Relaxed structures from a DFT study of HF adsorbed on GaN(10-10), with one OH on each top Ga and one H on each top N

They can include metastable forms and reference structures, such as a clean host or a free molecule. Learned potentials proposed many of the starting structures, and made any amorphous part.

A slab (FGa48H25N48O12), relaxed in r2SCAN+rVV10 with the first 66 atoms held:
134
Lattice="10.8451 0 0 -4.9375 9.0948 0 0 0 31" pbc="T T F"
H 3.904 1.335 5
H 6.695 2.85 5.001
H -1.358 4.366 5.001
H 1.434 5.881 5.001
H 4.227 7.397 5
H -3.826 8.913 5
O 1.875 0.175 5.474
O 4.667 1.692 5.474
O 7.458 3.207 5.474
O -0.595 4.723 5.474
O 2.197 6.238 5.474
O 4.99 7.754 5.474
H 8.355 1.286 6.27
H 0.302 2.801 6.27
H 3.094 4.317 6.27
H 5.886 5.833 6.27
H -2.167 7.349 6.27
H 0.626 8.865 6.27
Ga 1.416 0.73 7.147
Ga 4.208 2.245 7.147
Ga 7 3.761 7.147
Ga -1.053 5.277 7.147
Ga 1.739 6.793 7.147
Ga 4.531 8.308 7.147
N 8.535 0.926 7.213
N 0.482 2.442 7.213
N 3.275 3.957 7.213
N 6.067 5.473 7.213
N -1.986 6.989 7.213
N 0.806 8.505 7.213
Ga 6.812 0.773 8.089
N 3.098 0.956 8.089
Ga -1.241 2.288 8.089
N 5.89 2.471 8.09
Ga 1.551 3.804 8.089
N -2.163 3.987 8.09
Ga 4.343 5.32 8.089
N 0.629 5.503 8.089
Ga -3.71 6.836 8.089
N 3.421 7.019 8.089
Ga -0.918 8.352 8.089
N -4.632 8.535 8.089
Ga 0.002 0.001 9.917
N 7.124 0.199 9.915
Ga 2.794 1.516 9.917
N -0.929 1.715 9.915
Ga 5.586 3.032 9.918
N 1.863 3.231 9.915
Ga -2.467 4.548 9.918
N 4.656 4.747 9.915
Ga 0.325 6.064 9.917
N -3.397 6.262 9.915
Ga 3.117 7.58 9.917
N -0.605 7.778 9.915
Ga 5.424 0.001 10.837
N 1.702 0.199 10.839
Ga 8.216 1.518 10.838
N 4.494 1.715 10.839
Ga 0.163 3.033 10.837
N 7.285 3.231 10.84
Ga 2.955 4.549 10.837
N -0.767 4.746 10.839
Ga 5.747 6.064 10.838
N 2.025 6.262 10.839
Ga -2.306 7.58 10.837
N 4.817 7.778 10.839
Ga 1.396 0.757 12.671
N 8.522 0.957 12.668
Ga 4.192 2.277 12.67
N 0.465 2.47 12.666
Ga 6.982 3.791 12.675
N 3.26 3.988 12.661
Ga -1.073 5.306 12.673
N 6.056 5.506 12.674
Ga 1.721 6.823 12.669
N -2.007 7.017 12.674
Ga 4.514 8.338 12.67
N 0.793 8.536 12.664
Ga 6.821 0.761 13.586
N 3.1 0.955 13.585
Ga -1.236 2.278 13.589
N 5.891 2.473 13.596
Ga 1.559 3.792 13.579
N -2.166 3.994 13.602
Ga 4.349 5.307 13.582
N 0.629 5.505 13.591
Ga -3.701 6.816 13.611
N 3.42 7.021 13.589
Ga -0.907 8.339 13.576
N -4.63 8.529 13.595
Ga 10.831 0.016 15.415
N 7.126 0.195 15.412
Ga 2.79 1.541 15.405
N 9.913 1.71 15.412
Ga 5.578 3.057 15.423
N 1.869 3.231 15.397
Ga -2.465 4.555 15.439
N 4.653 4.748 15.397
Ga 0.325 6.076 15.42
Ga 3.112 7.593 15.415
N -0.597 7.778 15.402
N -3.39 6.26 15.472
N 1.713 0.185 16.275
N 4.511 1.687 16.289
Ga 0.192 2.988 16.344
N 7.303 3.197 16.296
N -0.73 4.707 16.285
N 2.048 6.231 16.289
Ga -2.282 7.594 16.329
N 4.833 7.751 16.29
Ga 0.504 9.075 16.339
Ga 8.231 1.484 16.357
Ga 2.973 4.512 16.351
Ga 5.74 6.027 16.383
H 1.52 0.53 17.222
H 4.299 2.034 17.231
H 1.854 6.566 17.238
H 4.629 8.091 17.235
H 7.147 3.518 17.255
H -0.929 4.945 17.26
O 8.402 0.777 18.023
O 0.428 2.296 18.006
O 3.173 3.814 18.015
O 0.661 8.357 18.015
O 5.695 5.354 18.063
O -1.899 7.229 18.105
H -1.022 7.578 18.361
H 9.067 1.242 18.547
H 1.134 2.753 18.482
H 3.917 4.256 18.454
H 6.544 5.341 18.529
H -2.184 6.012 18.506
H 1.345 8.792 18.54
F -2.46 5.012 18.656

A slab (FGa48H25N48O12), relaxed in r2SCAN+rVV10 with the first 66 atoms held:
134
Lattice="10.8451 0 0 -4.9375 9.0948 0 0 0 31" pbc="T T F"
H 3.904 1.335 5
H 6.695 2.85 5.001
H -1.358 4.366 5.001
H 1.434 5.881 5.001
H 4.227 7.397 5
H -3.826 8.913 5
O 1.875 0.175 5.474
O 4.667 1.692 5.474
O 7.458 3.207 5.474
O -0.595 4.723 5.474
O 2.197 6.238 5.474
O 4.99 7.754 5.474
H 8.355 1.286 6.27
H 0.302 2.801 6.27
H 3.094 4.317 6.27
H 5.886 5.833 6.27
H -2.167 7.349 6.27
H 0.626 8.865 6.27
Ga 1.416 0.73 7.147
Ga 4.208 2.245 7.147
Ga 7 3.761 7.147
Ga -1.053 5.277 7.147
Ga 1.739 6.793 7.147
Ga 4.531 8.308 7.147
N 8.535 0.926 7.213
N 0.482 2.442 7.213
N 3.275 3.957 7.213
N 6.067 5.473 7.213
N -1.986 6.989 7.213
N 0.806 8.505 7.213
Ga 6.812 0.773 8.089
N 3.098 0.956 8.089
Ga -1.241 2.288 8.089
N 5.89 2.471 8.09
Ga 1.551 3.804 8.089
N -2.163 3.987 8.09
Ga 4.343 5.32 8.089
N 0.629 5.503 8.089
Ga -3.71 6.836 8.089
N 3.421 7.019 8.089
Ga -0.918 8.352 8.089
N -4.632 8.535 8.089
Ga 0.002 0.001 9.917
N 7.124 0.199 9.915
Ga 2.794 1.516 9.917
N -0.929 1.715 9.915
Ga 5.586 3.032 9.918
N 1.863 3.231 9.915
Ga -2.467 4.548 9.918
N 4.656 4.747 9.915
Ga 0.325 6.064 9.917
N -3.397 6.262 9.915
Ga 3.117 7.58 9.917
N -0.605 7.778 9.915
Ga 5.424 0.001 10.837
N 1.702 0.199 10.839
Ga 8.216 1.518 10.838
N 4.494 1.715 10.839
Ga 0.163 3.033 10.837
N 7.285 3.231 10.84
Ga 2.955 4.549 10.837
N -0.767 4.746 10.839
Ga 5.747 6.064 10.838
N 2.025 6.262 10.839
Ga -2.306 7.58 10.837
N 4.817 7.778 10.839
Ga 1.399 0.759 12.672
N 8.524 0.957 12.664
Ga 4.187 2.273 12.672
N 0.469 2.473 12.668
Ga 6.982 3.792 12.671
N 3.257 3.986 12.667
Ga -1.071 5.307 12.672
N 6.051 5.503 12.664
Ga 1.719 6.822 12.672
N -1.998 7.021 12.67
Ga 4.514 8.339 12.67
N 0.786 8.534 12.672
Ga 6.822 0.762 13.574
N 3.098 0.954 13.599
Ga -1.23 2.275 13.587
N 5.889 2.473 13.591
Ga 1.558 3.791 13.592
N -2.161 3.986 13.591
Ga 4.35 5.305 13.582
N 0.628 5.506 13.6
Ga -3.704 6.823 13.583
N 3.422 7.018 13.588
Ga -0.912 8.335 13.602
N -4.633 8.537 13.594
Ga -0.002 0.017 15.423
N 7.138 0.199 15.395
Ga 2.783 1.53 15.426
N -0.925 1.715 15.415
Ga 5.576 3.054 15.416
N 1.862 3.229 15.42
Ga -2.474 4.567 15.415
N 4.653 4.747 15.406
Ga 0.317 6.076 15.429
N -3.397 6.259 15.397
Ga 3.117 7.593 15.412
N -0.604 7.777 15.45
N 1.719 0.169 16.299
Ga 8.233 1.495 16.339
N 4.513 1.69 16.285
N 7.304 3.203 16.287
N -0.753 4.718 16.3
N 2.045 6.238 16.294
N 4.838 7.745 16.29
Ga 0.517 9.09 16.317
Ga 0.178 3.004 16.366
Ga 2.974 4.517 16.355
Ga 5.767 6.028 16.351
Ga -2.313 7.544 16.377
H 1.536 0.513 17.248
H 4.306 2.002 17.241
H 7.097 3.551 17.229
H -0.961 5.061 17.244
H 1.869 6.563 17.249
H 4.639 8.081 17.237
O 8.395 0.785 18.016
O 0.353 2.298 18.031
O 3.176 3.845 18.029
O 5.981 5.329 18.015
O -2.218 6.749 18.011
O 0.923 8.588 18.055
H 6.745 5.753 18.436
H 1.744 9.026 18.353
H 9.088 1.216 18.532
H 1.077 2.704 18.526
H 3.905 4.266 18.502
H -1.912 7.392 18.668
H -0.277 8.944 18.721
F 3.709 0.08 18.95

A slab (FGa48H25N48O12), relaxed in r2SCAN+rVV10 with the first 66 atoms held:
134
Lattice="10.8451 0 0 -4.9375 9.0948 0 0 0 31" pbc="T T F"
H 3.904 1.335 5
H 6.695 2.85 5.001
H -1.358 4.366 5.001
H 1.434 5.881 5.001
H 4.227 7.397 5
H -3.826 8.913 5
O 1.875 0.175 5.474
O 4.667 1.692 5.474
O 7.458 3.207 5.474
O -0.595 4.723 5.474
O 2.197 6.238 5.474
O 4.99 7.754 5.474
H 8.355 1.286 6.27
H 0.302 2.801 6.27
H 3.094 4.317 6.27
H 5.886 5.833 6.27
H -2.167 7.349 6.27
H 0.626 8.865 6.27
Ga 1.416 0.73 7.147
Ga 4.208 2.245 7.147
Ga 7 3.761 7.147
Ga -1.053 5.277 7.147
Ga 1.739 6.793 7.147
Ga 4.531 8.308 7.147
N 8.535 0.926 7.213
N 0.482 2.442 7.213
N 3.275 3.957 7.213
N 6.067 5.473 7.213
N -1.986 6.989 7.213
N 0.806 8.505 7.213
Ga 6.812 0.773 8.089
N 3.098 0.956 8.089
Ga -1.241 2.288 8.089
N 5.89 2.471 8.09
Ga 1.551 3.804 8.089
N -2.163 3.987 8.09
Ga 4.343 5.32 8.089
N 0.629 5.503 8.089
Ga -3.71 6.836 8.089
N 3.421 7.019 8.089
Ga -0.918 8.352 8.089
N -4.632 8.535 8.089
Ga 0.002 0.001 9.917
N 7.124 0.199 9.915
Ga 2.794 1.516 9.917
N -0.929 1.715 9.915
Ga 5.586 3.032 9.918
N 1.863 3.231 9.915
Ga -2.467 4.548 9.918
N 4.656 4.747 9.915
Ga 0.325 6.064 9.917
N -3.397 6.262 9.915
Ga 3.117 7.58 9.917
N -0.605 7.778 9.915
Ga 5.424 0.001 10.837
N 1.702 0.199 10.839
Ga 8.216 1.518 10.838
N 4.494 1.715 10.839
Ga 0.163 3.033 10.837
N 7.285 3.231 10.84
Ga 2.955 4.549 10.837
N -0.767 4.746 10.839
Ga 5.747 6.064 10.838
N 2.025 6.262 10.839
Ga -2.306 7.58 10.837
N 4.817 7.778 10.839
Ga 1.395 0.758 12.672
N 8.522 0.957 12.668
Ga 4.19 2.277 12.67
N 0.464 2.47 12.667
Ga 6.982 3.791 12.673
N 3.259 3.987 12.663
Ga -1.073 5.306 12.672
N 6.055 5.506 12.671
Ga 1.722 6.823 12.67
N -2.006 7.018 12.672
Ga 4.514 8.338 12.672
N 0.794 8.536 12.664
Ga 6.822 0.759 13.587
N 3.098 0.957 13.59
Ga -1.234 2.275 13.593
N 5.891 2.47 13.591
Ga 1.559 3.789 13.582
N -2.164 3.99 13.601
Ga 4.349 5.307 13.583
N 0.63 5.502 13.588
Ga 7.141 6.82 13.603
N 3.421 7.022 13.594
Ga -0.907 8.341 13.574
N -4.632 8.533 13.599
Ga -0.009 0.015 15.427
N 7.128 0.199 15.415
Ga 2.784 1.538 15.416
N -0.931 1.714 15.42
Ga 5.578 3.051 15.415
N 1.861 3.231 15.406
Ga -2.475 4.56 15.429
N 4.655 4.743 15.397
Ga 0.325 6.077 15.411
Ga 3.114 7.596 15.423
N -0.592 7.778 15.394
N -3.397 6.26 15.451
N 1.721 0.174 16.286
N 4.512 1.687 16.287
N 7.3 3.202 16.3
N -0.747 4.722 16.294
N 2.046 6.229 16.289
Ga -2.275 7.573 16.318
N 4.834 7.748 16.299
Ga 0.503 9.074 16.339
Ga 8.23 1.488 16.366
Ga 0.182 3.002 16.356
Ga 2.974 4.512 16.351
Ga 5.739 6.028 16.377
H 1.516 0.486 17.242
H 4.305 2.035 17.23
H 7.091 3.545 17.244
H -0.922 5.048 17.249
H 1.847 6.565 17.237
H 4.651 8.091 17.248
O 8.406 0.783 18.032
O 0.383 2.329 18.029
O 3.186 3.814 18.015
O 5.83 5.232 18.012
O 0.664 8.363 18.016
O -1.863 7.068 18.054
H 3.951 4.237 18.435
H -1.043 7.507 18.35
H 9.13 1.188 18.526
H 1.111 2.751 18.503
H 1.355 8.796 18.533
H 6.135 5.874 18.67
H -3.061 7.418 18.724
F -4.014 7.646 18.954
